Relaxed point defects in Sc4HfN5 (Immm)

Each is one defect in a periodic cell, named by the atoms that it adds and removes. Nearby atoms may have rearranged, and its site needn't be the most stable one. Unless it was free, the lattice is the bulk crystal's, which may come from another functional.

One interstitial S atom (Hf7N35SSc28), relaxed in r2SCAN with the lattice free:
71
Lattice="-3.2177 -9.0569 0.0174 -4.8232 2.2476 8.0164 -4.8279 2.2801 -8.0284" pbc="T T T"
N -6.431 -2.277 -6.499
Sc -6.414 -4.537 -6.436
Sc -6.429 -0.004 -6.402
Sc -7.899 -6.806 -4.957
N -8.02 -4.527 -4.866
Sc -8.029 -2.269 -4.859
N -4.804 -0.042 -4.851
Sc -4.81 -2.297 -4.836
S -6.427 2.186 -3.361
Sc -6.417 -4.53 -3.254
Sc -9.657 -4.367 -3.342
N -6.41 -2.315 -3.255
N -9.656 -2.239 -3.26
Sc -6.427 -0.201 -3.269
Sc -3.209 -0.025 -3.272
N -6.388 -6.811 -3.243
N -3.221 -2.29 -3.238
N -9.654 -5.913 -1.981
Sc -4.805 -6.796 -1.67
Sc -4.804 -2.292 -1.655
Sc -7.874 -6.85 -1.578
N -4.789 -4.547 -1.584
N -11.458 -4.382 -1.573
N -7.832 -4.401 -1.562
Sc -8.03 -2.287 -1.642
N -8.061 -0.036 -1.58
N -4.814 -0.043 -1.584
N -1.632 -0.015 -1.601
Sc -8.213 2.2 -1.598
Hf -9.659 -4.635 -0.147
N -9.651 -2.302 -0.05
N -6.4 -6.819 -0.007
N -3.233 -6.791 -0.013
Hf -3.215 -4.55 -0.023
Hf -6.425 -4.524 -0.021
N -6.415 -2.285 -0.012
N -3.213 -2.288 -0.029
Hf -9.663 -0.056 -0.024
Hf -3.197 -0.054 -0.032
Hf -6.43 -0.015 -0.003
N -9.688 2.231 -0.022
N -6.433 2.126 0.182
N -11.218 -4.563 1.477
N -8.047 -4.559 1.502
N -4.807 -4.552 1.537
N -8.061 -0.059 1.53
N -4.848 -0.045 1.521
N -1.62 -0.015 1.499
Sc -4.821 -6.814 1.603
Sc -8.049 -2.305 1.591
Sc -4.831 -2.304 1.602
Sc -8.026 2.208 1.608
Sc -4.845 2.245 1.615
Sc -3.354 -0.038 3.069
N -6.447 -6.792 3.177
Sc -9.63 -4.554 3.183
Sc -6.454 -4.533 3.186
N -9.638 -2.304 3.163
N -6.443 -2.3 3.18
N -3.239 -2.322 3.175
Sc -6.452 -0.041 3.212
N -6.441 2.232 3.196
N -8.05 -4.538 4.764
Sc -8.043 -2.298 4.751
Sc -4.83 -2.305 4.75
N -4.871 -0.035 4.778
Sc -4.844 2.252 4.766
Sc -6.464 -0.045 6.348
Sc -6.454 -4.55 6.361
N -6.436 -2.294 6.442
Hf -4.842 2.249 7.964
